Relaxed structures: R-3m RbLuS2(10-14) on P63/mmc BaAgP(11-20)

2 cells of RbLuS2(10-14) on 1 of BaAgP(11-20), with [1-210] along [1-100]; the film is strained by +0.0% and −1.7% in the plane and +0.5% along its normal. The learned potential PET-MAD placed the film on the substrate, for up to three pairs of terminations. DFT then relaxed up to 6 Å on each side of the interface, with the rest of the substrate held and the rest of the film rigid, and the same atoms of each slab alone.

The interface (20 Ag, 20 Ba, 14 Lu, 20 P, 14 Rb and 28 S atoms), relaxed in r2SCAN+rVV10:
116
Lattice="7.7661 0 0 0 8.8647 0 0 0 56" pbc="T T F"
Ba 3.886 0.001 7.444
Ba 3.882 4.432 7.444
P 6.258 2.217 7.479
P 1.51 6.65 7.482
Ag 0.922 2.215 7.739
Ag 6.843 6.64 7.74
P 2.619 2.22 9.646
P 5.149 6.652 9.645
Ag 5.209 2.216 9.758
Ba 7.764 4.43 9.758
Ag 2.56 6.647 9.761
Ba 0 8.863 9.752
Ba 3.883 0 11.968
Ag 1.294 2.216 11.968
P 6.472 2.216 11.968
Ba 3.883 4.432 11.968
P 1.294 6.649 11.968
Ag 6.472 6.649 11.968
Ba 0 0 14.21
P 2.589 2.216 14.21
Ag 5.177 2.216 14.21
Ba 0 4.432 14.21
Ag 2.589 6.649 14.21
P 5.177 6.649 14.21
Ba 3.883 0 16.452
Ag 1.294 2.216 16.452
P 6.472 2.216 16.452
Ba 3.883 4.432 16.452
P 1.294 6.649 16.452
Ag 6.472 6.649 16.452
Ba 0 0 18.694
P 2.589 2.216 18.694
Ag 5.177 2.216 18.694
Ba 0 4.432 18.694
Ag 2.589 6.649 18.694
P 5.177 6.649 18.694
Ba 3.883 0 20.936
Ag 1.294 2.216 20.936
P 6.472 2.216 20.936
Ba 3.883 4.432 20.936
P 1.294 6.649 20.936
Ag 6.472 6.649 20.936
P 5.173 6.668 23.123
P 2.578 2.206 23.159
Ag 5.203 2.204 23.177
Ba 0.003 4.442 23.172
Ag 2.6 6.643 23.205
Ba 0.005 8.859 23.172
Ag 6.436 6.649 25.312
Ba 3.905 0.069 25.412
Ag 1.272 2.241 25.369
Ba 3.96 4.326 25.407
P 1.225 6.659 25.414
P 6.473 2.21 25.54
Ag 2.895 6.604 27.217
P 5.321 6.597 27.523
P 2.493 2.397 27.583
Ba 7.754 0.018 27.656
Ag 5.006 2.068 27.747
Ba 7.758 4.457 27.666
S 5.018 0.682 30.051
Lu 2.894 2.324 30.312
Rb 3.083 6.744 30.432
S 0.964 0.488 30.541
Rb 6.69 6.752 30.689
S 4.911 4.1 30.84
S 0.924 4.178 30.773
Lu 6.821 2.293 30.949
S 2.901 2.309 33.231
S 6.796 2.281 33.469
Lu 1.013 4.138 33.545
Lu 4.814 4.117 33.527
Rb 4.816 8.561 33.463
Rb 1.004 8.546 33.609
S 6.792 5.948 33.801
S 2.917 5.967 33.759
S 0.971 4.029 36.234
S 4.854 4.029 36.234
Rb 2.912 1.456 36.487
Rb 6.795 1.456 36.487
Lu 2.911 5.888 36.484
Lu 6.794 5.888 36.484
S 0.969 7.746 36.739
S 4.852 7.746 36.739
S 2.913 5.788 39.182
S 6.796 5.788 39.182
Rb 0.971 3.215 39.435
Rb 4.854 3.215 39.435
Lu 0.97 7.647 39.432
Lu 4.853 7.647 39.432
S 2.91 0.641 39.688
S 6.793 0.641 39.688
S 0.971 7.548 42.13
S 4.854 7.548 42.13
Lu 2.911 0.542 42.38
Lu 6.794 0.542 42.38
Rb 2.912 4.975 42.383
Rb 6.795 4.975 42.383
S 0.969 2.401 42.635
S 4.852 2.401 42.635
S 2.912 0.464 45.117
S 6.795 0.464 45.117
Lu 0.969 2.279 45.338
Lu 4.852 2.279 45.338
S 2.91 4.162 45.448
S 6.793 4.162 45.448
Rb 0.973 6.787 45.353
Rb 4.856 6.787 45.353
S 0.971 2.353 48.042
S 4.854 2.353 48.042
Lu 2.91 4.239 48.021
Lu 6.793 4.239 48.021
S 0.969 5.931 48.498
S 4.851 5.931 48.498
Rb 2.916 8.613 48.564
Rb 6.799 8.613 48.564

The strained slab of R-3m RbLuS2(10-14) alone (14 Lu, 14 Rb and 28 S atoms), relaxed in r2SCAN+rVV10:
56
Lattice="7.7661 0 0 0 8.8647 0 0 0 32" pbc="T T F"
S 0.979 0.524 6.94
S 4.862 0.524 6.94
Rb 2.921 6.692 6.864
Rb 6.804 6.692 6.864
Lu 2.92 2.216 7.419
Lu 6.803 2.216 7.419
S 0.979 4.079 7.393
S 4.862 4.079 7.393
S 2.92 2.28 9.98
S 6.803 2.28 9.98
Lu 0.978 4.151 10.103
Lu 4.861 4.151 10.103
Rb 0.978 8.509 10.089
Rb 4.861 8.509 10.089
S 2.919 5.954 10.319
S 6.802 5.954 10.319
S 0.978 4.035 12.799
S 4.861 4.035 12.799
Lu 2.918 5.894 13.049
Lu 6.801 5.894 13.049
Rb 2.919 1.462 13.052
Rb 6.802 1.462 13.052
S 0.975 7.753 13.305
S 4.858 7.753 13.305
S 2.919 5.794 15.747
S 6.802 5.794 15.747
Rb 0.977 3.222 16
Rb 4.861 3.222 16
Lu 0.976 7.654 15.997
Lu 4.859 7.654 15.997
S 2.917 0.647 16.253
S 6.8 0.647 16.253
S 0.978 7.554 18.695
S 4.861 7.554 18.695
Lu 2.918 0.549 18.945
Lu 6.801 0.549 18.945
Rb 2.919 4.981 18.948
Rb 6.802 4.981 18.948
S 0.975 2.407 19.201
S 4.858 2.407 19.201
S 2.919 0.47 21.682
S 6.802 0.47 21.682
Lu 0.976 2.286 21.904
Lu 4.859 2.286 21.904
Rb 0.979 6.793 21.919
Rb 4.862 6.793 21.919
S 2.917 4.168 22.013
S 6.8 4.168 22.013
S 0.978 2.36 24.607
S 4.861 2.36 24.607
Lu 2.917 4.245 24.586
Lu 6.8 4.245 24.586
S 0.975 5.937 25.064
S 4.858 5.937 25.064
Rb 2.922 8.619 25.129
Rb 6.805 8.619 25.129
